Relaxed surfaces of Sc4RhIn3 (Im-3m)

Miller indices refer to the conventional cell with roughly a = 6.9 Å. A slab's termination, or an adsorbate's site, needn't be the most stable one. Unless it was free, the lattice is the bulk crystal's, which may come from another functional.

A (110) slab (9 In, 3 Rh and 12 Sc atoms), relaxed in r2SCAN with the first 8 atoms held:
24
Lattice="5.9953 0 0 -1.9984 5.6524 0 0 0 27.1379" pbc="T T F"
In 0 0 12.345
Sc 2.998 0 12.345
Sc -0.999 2.826 12.345
Rh 1.998 2.826 12.345
Sc 0.999 1.413 14.793
In 3.997 1.413 14.793
In 0 4.239 14.793
Sc 2.998 4.239 14.793
In 1.998 2.826 7.127
Sc 2.998 0 7.381
Sc -0.999 2.826 7.381
Rh 0 0 8.011
In 4.027 1.392 9.828
In -0.03 4.261 9.828
Sc 1.023 1.447 9.887
Sc 2.974 4.206 9.887
Rh 0 0 17.096
In 1.998 2.826 17.236
Sc 2.998 0 17.281
Sc -0.999 2.826 17.281
Sc 0.899 1.271 19.517
Sc 3.098 4.381 19.517
In 3.93 1.461 19.983
In 0.067 4.192 19.983

A (211) slab (12 In, 4 Rh and 16 Sc atoms), relaxed in r2SCAN with the first 16 atoms held:
32
Lattice="5.9953 0 0 0 9.7903 0 0 0 24.7917" pbc="T T F"
In 1.998 2.448 10.276
Sc 4.996 2.448 10.276
In 1.998 7.343 10.276
Sc 4.996 7.343 10.276
In 0 0 11.689
Sc 2.998 0 11.689
Rh 0 4.895 11.689
Sc 2.998 4.895 11.689
Sc 0.999 2.448 13.102
In 3.997 2.448 13.102
Sc 0.999 7.343 13.102
In 3.997 7.343 13.102
Rh 1.998 0 14.516
Sc 4.996 0 14.516
In 1.998 4.895 14.516
Sc 4.996 4.895 14.516
In 0.236 2.569 7.327
In 0.236 7.221 7.327
Sc 3.257 1.933 7.575
Sc 3.257 7.857 7.575
In 4.004 4.895 8.459
Sc 0.782 0 8.724
Sc 0.983 4.895 9.085
Rh 3.837 0 9.225
Sc 2.774 2.387 15.861
Sc 2.774 7.403 15.861
In 5.691 2.613 16.541
In 5.691 7.178 16.541
Rh 3.809 4.895 16.658
Sc 1.037 0 16.946
In 3.971 0 17.351
Sc 1.346 4.895 17.387

A (321) slab (18 In, 6 Rh and 24 Sc atoms), relaxed in r2SCAN with the first 16 atoms held:
48
Lattice="5.9953 0 0 -1.9984 14.9549 0 0 0 25.076" pbc="T T F"
Sc 0.999 3.739 11.15
In 3.997 3.739 11.15
In 0 11.216 11.15
Sc 2.998 11.216 11.15
In 1.998 1.068 12.075
Sc 4.996 1.068 12.075
Sc 0.999 8.546 12.075
Rh 3.997 8.546 12.075
In 1.998 5.875 13.001
Sc 4.996 5.875 13.001
Sc 0.999 13.353 13.001
In 3.997 13.353 13.001
Rh 0 3.205 13.926
Sc 2.998 3.205 13.926
Sc -0.999 10.682 13.926
In 1.998 10.682 13.926
In 4.407 7.061 7.339
Sc 1.459 6.258 7.445
In -0.015 14.465 7.455
Sc 2.919 14.328 7.826
In 3.996 11.592 8.084
Sc 4.633 4.289 8.261
Sc 1.015 11.842 8.433
In 0.316 1.9 8.695
Rh 2.004 4.287 8.926
In 2.026 9.03 8.997
Sc 3.243 1.533 9.324
Sc -1.001 9.076 9.478
In 0.083 6.328 10.08
Rh 1.708 13.78 10.19
Sc -1.046 13.945 10.215
Sc 3.099 6.516 10.296
Sc 0.839 0.578 14.827
Sc 3.035 8.035 14.82
In 0.014 8.013 14.889
In 3.835 0.379 15.033
Rh 0.07 12.824 15.351
Sc 0.952 5.267 15.767
Sc 3.249 12.662 15.965
In 3.886 5.481 16.274
Sc 5.091 2.798 16.386
Sc 0.813 10.345 16.683
In 2.056 2.528 16.894
Rh 1.879 7.674 16.965
In 3.816 9.94 17.2
Sc 0.34 14.226 17.414
In 5.344 0.106 17.743
Sc -0.55 7.513 17.715

A (111) slab (18 In, 6 Rh and 24 Sc atoms), relaxed in r2SCAN with the first 20 atoms held:
48
Lattice="9.7903 0 0 4.8951 8.4786 0 0 0 26.8906" pbc="T T F"
Rh 4.895 2.826 11.447
In 9.79 2.826 11.447
In 7.343 7.066 11.447
In 12.238 7.066 11.447
Sc 0 0 12.446
Sc 4.895 0 12.446
Sc 2.448 4.239 12.446
Sc 7.343 4.239 12.446
In 2.448 1.413 13.445
In 7.343 1.413 13.445
In 4.895 5.652 13.445
Rh 9.79 5.652 13.445
Sc 4.895 2.826 14.445
Sc 9.79 2.826 14.445
Sc 7.343 7.066 14.445
Sc 12.238 7.066 14.445
Rh 0 0 15.444
In 4.895 0 15.444
In 2.448 4.239 15.444
In 7.343 4.239 15.444
In 7.131 1.681 7.26
In 5.021 5.335 7.26
Sc 12.926 7.463 8.403
Sc 9.839 2.287 8.49
Sc 6.9 7.377 8.49
Sc 4.804 2.774 8.79
In 7.486 4.322 8.941
In 12.125 4.358 9.088
In 9.836 8.321 9.088
Rh 0.09 0.052 9.895
Sc 2.544 1.469 10.421
Sc 7.224 1.525 10.433
Sc 4.933 5.494 10.433
Sc 9.752 5.63 10.425
Sc 2.342 1.352 16.448
Sc 9.758 5.634 16.415
Sc 7.465 1.408 16.501
Sc 4.952 5.761 16.501
Rh 4.947 2.856 17.043
In 12.131 7.004 17.785
In 9.851 2.961 18.035
In 7.49 7.051 18.035
Sc 14.665 8.467 18.075
Sc 7.112 4.106 18.347
Sc 4.989 0.46 18.386
Sc 2.893 4.091 18.386
Rh 9.787 5.651 18.723
In 2.38 1.374 19.538
